Relaxed surfaces of CuNiZn (Imm2)

Miller indices refer to the conventional cell with roughly a = 2.5 Å, b = 3.6 Å, c = 7.6 Å. A slab's termination, or an adsorbate's site, needn't be the most stable one. Unless it was free, the lattice is the bulk crystal's, which may come from another functional.

A (110) slab (4 Cu, 4 Ni and 4 Zn atoms), relaxed in RPBE:
12
Lattice="4.4777 0 0 -2.2389 3.9151 0 0 0 20.5624" pbc="T T F"
Zn 2.185 1.317 6.925
Cu 2.167 3.906 7.098
Ni -0.091 2.61 7.191
Zn 0.654 1.32 9.215
Ni 2.864 2.602 9.21
Cu 0.641 3.905 9.226
Zn 3.551 1.32 11.347
Cu -0.914 3.905 11.337
Ni 1.341 2.602 11.353
Ni -0.182 2.61 13.371
Cu 2.038 3.906 13.464
Zn 2.02 1.317 13.637

A (110) slab with H added as an adsorbate (12 Cu, 1 H, 12 Ni and 12 Zn atoms), relaxed in RPBE with the first 18 atoms held:
37
Lattice="-6.7166 3.9151 0 -6.7166 -3.9151 0 0 0 20.5624" pbc="T T F"
Zn -4.531 -2.598 5.675
Zn -6.77 1.317 5.675
Zn -2.293 1.317 5.675
Cu -9.027 -0.009 5.848
Cu -4.549 -0.009 5.848
Cu -0.072 -0.009 5.848
Ni -6.807 -1.305 5.941
Ni -2.329 -1.305 5.941
Ni -4.568 2.61 5.941
Zn -6.062 -2.595 7.965
Ni -8.33 -1.313 7.96
Ni -3.852 -1.313 7.96
Cu -10.553 -0.01 7.976
Cu -6.076 -0.01 7.976
Cu -1.598 -0.01 7.976
Zn -8.301 1.32 7.965
Zn -3.823 1.32 7.965
Ni -6.091 2.602 7.96
Zn -7.641 -2.601 10.068
Ni -9.85 -1.31 10.088
Ni -5.362 -1.304 10.121
Cu -12.097 -0.025 10.104
Cu -7.616 -0.008 10.087
Cu -3.16 -0.005 10.09
Zn -9.882 1.315 10.074
Zn -5.396 1.318 10.08
Ni -7.604 2.596 10.098
Ni -6.933 -1.348 12.097
Ni -2.448 -1.333 12.098
Cu -9.174 -0.023 12.192
Cu -0.233 -0.011 12.195
Ni -4.687 2.547 12.164
Cu -4.703 -0.015 12.265
Zn -4.714 -2.615 12.367
Zn -6.985 1.317 12.375
Zn -2.465 1.307 12.354
H -5.173 1.409 13.229
